Relaxed surfaces of Fe3Th2Pd15 (P4/mmm)

Miller indices refer to the conventional cell with roughly a = 4.1 Å, c = 19.4 Å. A slab's termination, or an adsorbate's site, needn't be the most stable one. Unless it was free, the lattice is the bulk crystal's, which may come from another functional.

A (001) slab (6 Fe, 30 Pd and 4 Th atoms, net moment 0.1 μB), relaxed in r2SCAN with the first 30 atoms held:
40
Lattice="4.0669 0 0 0 4.0669 0 0 0 52.5874" pbc="T T F"
Pd 2.033 0 13.244
Pd 0 2.033 13.244
Th 0 0 15.357
Pd 2.033 2.033 15.367
Pd 2.033 0 17.493
Pd 0 2.033 17.493
Fe 0 0 19.316
Pd 2.033 2.033 19.316
Pd 2.033 0 21.139
Pd 0 2.033 21.139
Th 0 0 23.276
Pd 2.033 2.033 23.265
Pd 2.033 0 25.388
Pd 0 2.033 25.388
Pd 2.033 2.033 27.199
Fe 0 0 27.27
Pd 2.033 0 29.011
Pd 0 2.033 29.011
Fe 0 0 30.751
Pd 2.033 2.033 30.822
Pd 2.033 0 32.633
Pd 0 2.033 32.633
Th 0 0 34.746
Pd 2.033 2.033 34.756
Pd 2.033 0 36.883
Pd 0 2.033 36.883
Fe 0 0 38.705
Pd 2.033 2.033 38.705
Pd 2.033 0 40.528
Pd 0 2.033 40.528
Pd 2.033 2.033 7.769
Fe 0 0 8.045
Pd 2.033 0 9.597
Pd 0 2.033 9.597
Fe 0 0 11.395
Pd 2.033 2.033 11.426
Th 0 0 42.717
Pd 2.033 2.033 42.651
Pd 2.033 0 44.706
Pd 0 2.033 44.706

A (001) slab (6 Fe, 30 Pd and 4 Th atoms), relaxed in r2SCAN with the first 28 atoms held:
40
Lattice="4.0669 0 0 0 4.0669 0 0 0 52.2722" pbc="T T F"
Pd 2.033 0 13.556
Pd 0 2.033 13.556
Fe 0 0 15.296
Pd 2.033 2.033 15.367
Pd 2.033 0 17.178
Pd 0 2.033 17.178
Th 0 0 19.291
Pd 2.033 2.033 19.301
Pd 2.033 0 21.427
Pd 0 2.033 21.427
Fe 0 0 23.25
Pd 2.033 2.033 23.25
Pd 2.033 0 25.073
Pd 0 2.033 25.073
Th 0 0 27.21
Pd 2.033 2.033 27.199
Pd 2.033 0 29.322
Pd 0 2.033 29.322
Pd 2.033 2.033 31.134
Fe 0 0 31.204
Pd 2.033 0 32.945
Pd 0 2.033 32.945
Fe 0 0 34.685
Pd 2.033 2.033 34.756
Pd 2.033 0 36.567
Pd 0 2.033 36.567
Th 0 0 38.68
Pd 2.033 2.033 38.69
Th 0 0 7.763
Pd 2.033 2.033 7.992
Pd 2.033 0 9.93
Pd 0 2.033 9.93
Pd 2.033 2.033 11.737
Fe 0 0 11.816
Pd 2.033 0 40.793
Pd 0 2.033 40.793
Pd 2.033 2.033 42.6
Fe 0 0 42.726
Pd 2.033 0 44.346
Pd 0 2.033 44.346
